Relaxed surfaces of In2PdZnTe4 (I-42m)

Miller indices refer to the conventional cell with roughly a = 6.2 Å, c = 12.7 Å. A slab's termination, or an adsorbate's site, needn't be the most stable one. Unless it was free, the lattice is the bulk crystal's, which may come from another functional.

A (001) slab (12 In, 6 Pd, 24 Te and 6 Zn atoms), relaxed in r2SCAN with the first 28 atoms held:
48
Lattice="6.3515 0 0 0 12.703 0 0 0 33.3242" pbc="T T F"
Te 1.597 1.597 12.079
Te 4.755 4.755 12.079
Te 1.597 7.948 12.079
Te 4.755 11.106 12.079
Zn 0 0 13.498
Pd 3.176 3.176 13.498
Zn 0 6.352 13.498
Pd 3.176 9.527 13.498
Te 4.755 1.597 14.917
Te 1.597 4.755 14.917
Te 4.755 7.948 14.917
Te 1.597 11.106 14.917
In 3.176 0 16.662
In 0 3.176 16.662
In 3.176 6.352 16.662
In 0 9.527 16.662
Te 1.579 1.579 18.407
Te 4.772 4.772 18.407
Te 1.579 7.931 18.407
Te 4.772 11.124 18.407
Pd 0 0 19.826
Zn 3.176 3.176 19.826
Pd 0 6.352 19.826
Zn 3.176 9.527 19.826
Te 4.772 1.579 21.245
Te 1.579 4.772 21.245
Te 4.772 7.931 21.245
Te 1.579 11.124 21.245
Te 1.6 11.346 8.328
Te 4.881 1.567 8.488
Te 1.605 4.719 8.557
Te 4.822 7.786 8.572
Zn 3.749 10.076 8.795
Pd 5.539 11.796 9.609
In 3.131 0.223 10.207
In 0.024 3.201 10.253
In 3.084 6.215 10.31
In 0.091 9.41 10.267
In 0.093 3.039 23.014
In 3.152 0.025 23.071
In 3.085 6.232 23.057
In 0.044 9.748 23.115
Pd 3.987 8.618 23.716
Zn 5.778 6.898 24.531
Te 1.571 1.543 24.767
Te 4.705 4.608 24.753
Te 4.647 11.093 24.834
Te 1.575 8.17 24.996

A (110) slab (6 In, 3 Pd, 12 Te and 3 Zn atoms), relaxed in r2SCAN with the first 8 atoms held:
24
Lattice="7.7599 0 0 -2.5611 7.325 0 0 0 25.5803" pbc="T T F"
Zn 0 0 11.661
Te 0.15 2.662 11.661
Pd 2.599 3.663 11.661
Te 2.735 6.305 11.661
In 3.88 0 13.907
Te 3.756 2.841 13.894
In -1.281 3.663 13.907
Te -1.404 6.504 13.919
Te 0.101 2.725 7.019
Te 2.659 6.33 7.019
Zn 2.243 3.915 7.789
Pd 7.257 0.357 7.942
In -1.212 3.567 9.291
In 1.432 7.292 9.291
Te 3.834 2.786 9.5
Te -1.341 6.459 9.482
Te 0.059 2.61 16.208
Zn 2.493 3.738 16.156
Te 2.755 6.407 16.208
Pd -2.054 6.965 16.458
In 2.991 0.335 17.373
In 5.87 4.391 17.373
Te 3.64 2.924 18.424
Te -1.5 6.572 19.114

A (112) slab (6 In, 3 Pd, 12 Te and 3 Zn atoms), relaxed in r2SCAN with the first 8 atoms held:
24
Lattice="7.7599 0 0 0 8.9824 0 0 0 22.6852" pbc="T T F"
Te 2.464 4.491 10.833
Te 2.45 0 10.853
Te 6.603 2.233 11.031
Te 6.603 6.749 11.031
Pd 0 0 11.853
In 3.88 2.246 11.853
Zn 0 4.491 11.853
In 3.88 6.737 11.853
Te 5.248 4.614 7.131
Te 5.225 0.11 7.185
Te 1.607 2.35 7.448
Te 1.616 6.811 7.369
Zn 2.723 0.074 8.149
In 6.626 2.387 8.169
In 6.669 6.836 8.155
Pd 2.754 4.578 8.252
Pd 4.749 5.222 13.932
In 0.814 7.486 13.906
Te 7.421 4.983 14.406
Te 3.593 2.835 14.577
Zn 4.802 0.553 14.732
Te 7.332 0.859 14.669
Te 3.51 7.297 14.858
In 1.063 3.013 16.386
